Relaxed surfaces of TlGa5F12O6H6 (P-1)

Miller indices refer to the conventional cell with roughly a = 5.1 Å, b = 5.1 Å, c = 13.7 Å, alpha = 89.0°, beta = 91.2°, gamma = 120.8°. A slab's termination, or an adsorbate's site, needn't be the most stable one. Unless it was free, the lattice is the bulk crystal's, which may come from another functional.

A (010) slab (36 F, 15 Ga, 18 H, 18 O and 3 Tl atoms), relaxed in r2SCAN:
90
Lattice="5.0713 0 0 -0.3017 13.735 0 0 0 26.5072" pbc="T T F"
H 1.271 2.001 5.834
H 2.728 10.517 6.029
O 1.756 2.761 6.168
O 3.073 9.686 6.371
F 0.538 12.741 7.198
F 4.242 1.49 7.427
Ga 2.679 2.424 7.624
F 4.278 5.89 7.623
F 0.772 8.016 7.714
Ga 2.223 9.142 7.799
H 3.537 4.647 8.085
O 3.163 3.89 8.624
F 3.364 8.111 8.801
Tl -0.189 13.674 8.821
F 1.911 1.31 8.852
Ga 4.875 6.901 8.992
O 1.487 10.297 9.027
F 3.093 12.406 9.14
F 1.421 5.93 9.205
H 0.585 10.027 9.263
H 0.153 3.814 9.622
Ga 2.402 4.643 10.25
F 4.402 1.235 10.319
O 0.785 3.585 10.317
F 3.927 5.826 10.257
F 0.339 8.059 10.381
Ga 2.315 11.273 10.47
F 0.753 12.449 10.455
O 4.053 10.399 10.607
H 4.613 11.195 10.705
O 3.221 3.38 11.433
H 2.598 2.63 11.478
Ga 4.939 2.549 11.679
F 1.466 1.428 11.841
F 1.808 5.732 11.815
O 1.418 10.222 11.796
F 3.024 12.508 11.781
Ga 4.859 9.188 11.891
F 3.306 8.003 12.057
H 0.875 4.494 12.551
H 1.943 10.14 12.603
F 4.167 1.357 12.973
O 0.49 3.75 13.047
F 0.76 7.924 12.996
Tl 2.461 0.03 13.254
Ga 2.31 6.897 13.254
F 3.86 5.87 13.511
O 4.13 10.045 13.461
F 0.452 12.438 13.534
H 2.676 3.654 13.904
H 3.745 9.3 13.956
F 1.313 5.791 14.45
Ga 4.832 4.606 14.616
F 1.596 1.286 14.727
O 3.201 3.573 14.711
F 2.812 8.062 14.692
F 3.153 12.366 14.666
Ga 4.752 11.245 14.829
H 2.022 11.164 15.029
O 1.399 10.414 15.074
H 0.007 2.599 15.802
O 0.567 3.395 15.9
Ga 2.304 2.521 16.037
F 3.867 1.345 16.052
F 4.281 5.735 16.126
O 3.835 10.209 16.19
F 0.217 12.559 16.188
F 0.693 7.968 16.251
Ga 2.217 9.151 16.258
H 4.467 9.98 16.885
H 4.034 3.767 17.244
F 3.199 7.864 17.302
F 1.527 1.388 17.367
O 3.132 3.497 17.48
Ga 4.816 6.893 17.515
Tl 4.808 0.12 17.686
F 1.256 5.683 17.706
F 2.708 12.484 17.655
O 1.456 9.904 17.884
H 1.083 9.147 18.423
Ga 2.397 4.652 18.708
F 3.847 5.778 18.794
F 0.342 7.904 18.884
Ga 1.941 11.37 18.883
F 0.378 12.305 19.08
F 4.081 1.053 19.309
O 1.546 4.108 20.136
O 2.864 11.033 20.34
H 1.891 3.277 20.478
H 3.349 11.793 20.673

A (-112) slab (36 F, 15 Ga, 18 H, 18 O and 3 Tl atoms), relaxed in r2SCAN:
90
Lattice="5.0083 0 0 0.0923 16.1656 0 0 0 25.8669" pbc="T T F"
H 2.317 6.12 5.828
O 2.736 6.784 6.382
F 0.741 15.556 6.632
F 1.735 4.352 7.874
Ga 2.541 6.435 8.096
F 3.504 10.577 8.183
F 4.595 13.437 8.218
Ga 5.051 15.238 8.178
F 3.816 2.577 8.393
H 3.694 1.087 8.47
H 3.341 8.751 8.606
O 3.582 0.117 8.727
F 3.626 5.227 9.023
H 0.451 5.821 8.974
O 3.465 7.871 8.999
O 0.972 6.634 9.084
Tl 5.05 11.42 9.179
Ga 2.573 3.516 9.311
F 0.789 9.386 9.446
H 1.55 14.258 9.634
O 1.228 15.175 9.601
F 1.842 1.757 9.842
F 1.73 12.506 9.866
F 1.024 4.176 10.248
Ga 4.947 7.799 10.197
Ga 2.574 0.081 10.368
F 3.519 3.654 10.986
F 4.085 11.913 11.019
O 3.327 14.492 10.967
H 3.37 6.207 11.18
H 4.262 14.515 11.218
F 4.001 0.921 11.346
O 4.323 6.319 11.288
F 4.099 9.092 11.424
F 1.428 7.931 11.527
Ga 5.018 4.575 11.803
Ga 2.591 12.864 11.753
F 1.495 0.257 12.024
F 1.874 11.089 12.072
H 1.419 6.402 12.235
O 1.033 13.791 12.337
H 1.293 14.728 12.255
F 0.61 2.794 12.419
O 1.591 5.471 12.466
Ga 0.008 1.094 12.933
Tl 2.559 9.177 12.933
O 3.527 12.883 13.401
F 4.508 15.56 13.447
O 4.085 4.563 13.53
H 3.825 3.626 13.612
H 3.699 11.952 13.631
F 3.531 1.931 13.843
F 3.243 7.265 13.794
Ga 2.526 5.49 14.114
Ga 0.1 13.779 14.064
F 3.69 10.423 14.34
F 1.019 9.262 14.443
F 1.024 1.267 14.521
H 0.856 3.839 14.649
O 0.795 12.035 14.579
H 1.748 12.147 14.687
F 1.033 6.441 14.848
O 1.791 3.862 14.9
F 1.599 14.7 14.881
Ga 2.452 2.108 15.499
F 4.094 14.178 15.619
Ga 0.171 10.555 15.67
F 3.184 0.432 16.025
F 3.388 5.848 16.001
H 3.567 4.096 16.233
O 3.889 3.18 16.266
F 4.329 8.968 16.421
Ga 2.544 14.838 16.556
Tl 0.067 6.934 16.688
O 4.146 11.72 16.783
F 1.492 13.127 16.844
O 1.652 10.483 16.868
H 4.667 12.533 16.892
O 1.443 2.072 17.14
H 1.777 9.603 17.261
H 1.331 1.102 17.397
F 1.302 15.778 17.474
F 0.522 4.917 17.649
Ga 0.067 3.116 17.688
F 1.614 7.777 17.684
Ga 2.577 11.919 17.771
F 3.383 14.002 17.992
F 4.377 2.798 19.235
O 2.381 11.57 19.485
H 2.8 12.234 20.039

A (1-10) slab (36 F, 15 Ga, 18 H, 18 O and 3 Tl atoms), relaxed in r2SCAN with the first 30 atoms held:
90
Lattice="5.0083 0 0 0.0672 13.7381 0 0 0 26.9761" pbc="T T F"
F 4.034 5.814 11.616
F 0.856 12.447 11.698
Tl 2.492 0.099 11.882
O 0.795 3.659 11.888
H 1.761 3.689 11.905
Ga 2.525 6.968 11.882
H 3.289 10.248 11.858
O 4.255 10.278 11.875
F 4.195 1.49 12.065
F 1.017 8.122 12.147
H 3.824 4.589 12.819
H 1.169 11.222 12.849
F 3.528 8.014 13.078
F 1.517 1.378 13.296
Ga 0.073 2.679 13.377
O 3.58 3.866 13.422
F 1.962 5.912 13.368
Ga 4.965 9.29 13.374
O 1.463 10.479 13.41
F 3.242 12.532 13.487
F 4.3 1.504 14.692
O 1.071 3.557 14.769
Ga 2.577 4.746 14.805
F 0.572 8.124 14.811
O 3.962 10.17 14.757
Ga 2.46 11.357 14.802
F 1.016 12.658 14.883
F 4.014 6.022 15.101
H 1.365 2.814 15.33
H 3.718 9.446 15.36
F 4.733 13.192 5.975
F 0.651 6.467 6.49
H 1.401 9.204 6.676
H 3.607 2.846 6.769
O 3.957 2.596 7.633
O 1.058 9.104 7.57
Tl 4.738 0.398 7.728
F 1.757 1.252 7.758
F 3.42 7.938 7.797
Ga 0.125 7.281 7.935
H 4.474 10.073 8.239
H 0.534 3.484 8.271
O 1.195 3.735 8.943
F 4.493 5.74 8.92
O 3.836 10.318 8.931
Ga 2.367 9.124 9.025
F 0.556 12.407 8.959
Ga 2.599 2.475 9.056
F 3.856 0.943 9.529
F 0.953 7.729 9.479
O 3.629 3.447 10.33
O 1.422 10.141 10.317
Ga 4.884 11.28 10.342
F 1.627 1.446 10.383
Ga 0.141 4.639 10.358
F 3.162 8.055 10.452
F 3.37 12.392 10.515
F 1.626 5.783 10.725
H 3.929 2.73 10.925
H 1.167 9.439 10.945
F 1.503 5.919 16.027
F 3.346 12.577 16.11
H 0.802 10.242 16.222
Tl 4.997 0.21 16.314
H 4.192 3.613 16.262
Ga 5.007 7.092 16.283
O 1.745 10.415 16.347
F 1.714 1.518 16.376
O 3.242 3.767 16.356
F 3.493 8.221 16.451
H 1.224 4.647 17.069
H 3.666 11.384 17.193
F 1.008 8.12 17.472
F 4.011 1.518 17.676
O 0.957 3.919 17.66
O 3.961 10.627 17.734
Ga 2.478 2.685 17.816
F 4.437 6.096 17.816
Ga 2.497 9.325 17.814
F 0.54 12.79 18.144
Ga 4.938 4.709 18.961
F 1.648 1.755 19.085
F 3.283 8.406 19.121
Ga 4.997 11.295 19.094
O 3.394 3.779 19.175
O 1.497 10.291 19.199
H 3.147 3.503 20.065
H 1.762 9.945 20.06
F 0.719 5.208 20.414
F 4.213 11.666 20.589

A (012) slab (36 F, 15 Ga, 18 H, 18 O and 3 Tl atoms), relaxed in r2SCAN:
90
Lattice="5.0713 0 0 -0.1517 16.2216 0 0 0 25.5212" pbc="T T F"
H 3.609 8.547 7.058
O 3.494 7.66 7.421
F 4.555 10.321 7.381
F 3.981 3.949 7.796
H 0.125 7.191 8.013
H 2.476 15.439 8.201
F 1.35 1.101 8.366
O 1.788 14.782 8.398
F 3.946 0.487 8.532
O 0.805 6.686 8.526
F 1.384 4.08 8.583
F 1.154 12.209 8.564
H 4.931 13.347 8.672
F 1.54 9.352 8.838
O 4.291 14.078 8.836
H 2.657 5.348 8.891
Ga 2.505 7.667 8.947
Ga 0.241 15.702 8.903
Tl 2.869 2.545 9.004
Ga -0.084 10.259 9.089
Ga 4.977 5.139 9.234
Ga 2.601 13.197 9.208
F 3.616 11.645 9.41
O 3.235 5.877 9.467
F 4.011 8.841 9.757
F 4.48 3.358 10.128
F 0.481 16.071 10.663
F 0.484 10.778 10.845
H 1.021 6.405 10.897
F 1.985 7.788 10.928
H 1.253 12.427 10.872
O 1.831 13.214 10.911
F 1.953 2.397 10.998
O 0.594 5.531 10.973
H 2.895 4.982 11.603
F 3.237 15.046 12.162
O 3.337 4.52 12.331
F 3.46 9.688 12.286
F 4.035 1.828 12.356
O 4.198 12.514 12.418
F 4.017 7.087 12.553
H 0.091 3.097 12.685
Ga 2.501 13.292 12.72
Tl 0 0 12.761
Ga 2.419 2.929 12.801
Ga 5.003 5.443 12.763
Ga 2.46 8.111 12.761
Ga -0.083 10.779 12.758
H 4.829 13.125 12.836
F 0.903 9.135 12.969
O 0.721 3.708 13.104
F 1.459 6.533 13.235
O 1.582 11.701 13.19
F 0.885 14.393 13.165
F 1.683 1.175 13.359
H 2.024 11.24 13.918
O 4.325 10.69 14.548
F 2.967 13.825 14.523
O 3.088 3.008 14.61
H 3.667 3.794 14.649
F 2.935 8.434 14.593
H 3.899 9.816 14.624
F 4.435 5.444 14.676
F 4.439 0.151 14.858
F 0.44 12.864 15.393
F 0.908 7.381 15.764
F 1.304 4.577 16.111
O 1.685 10.344 16.054
Ga 2.319 3.025 16.313
Ga -0.058 11.082 16.287
Ga 5.004 5.963 16.432
Tl 2.051 13.676 16.517
Ga 4.678 0.52 16.618
Ga 2.415 8.554 16.574
H 2.262 10.874 16.63
O 0.628 2.143 16.685
F 3.379 6.87 16.683
H -0.012 2.874 16.849
F 3.535 12.141 16.939
F 3.766 4.012 16.957
O 4.115 9.536 16.995
F 0.974 15.735 16.989
O 3.131 1.439 17.123
F 3.569 15.12 17.155
H 2.444 0.783 17.32
H 4.794 9.03 17.508
F 0.939 12.272 17.726
F 0.365 5.901 18.141
O 1.426 8.562 18.1
H 1.311 7.674 18.464
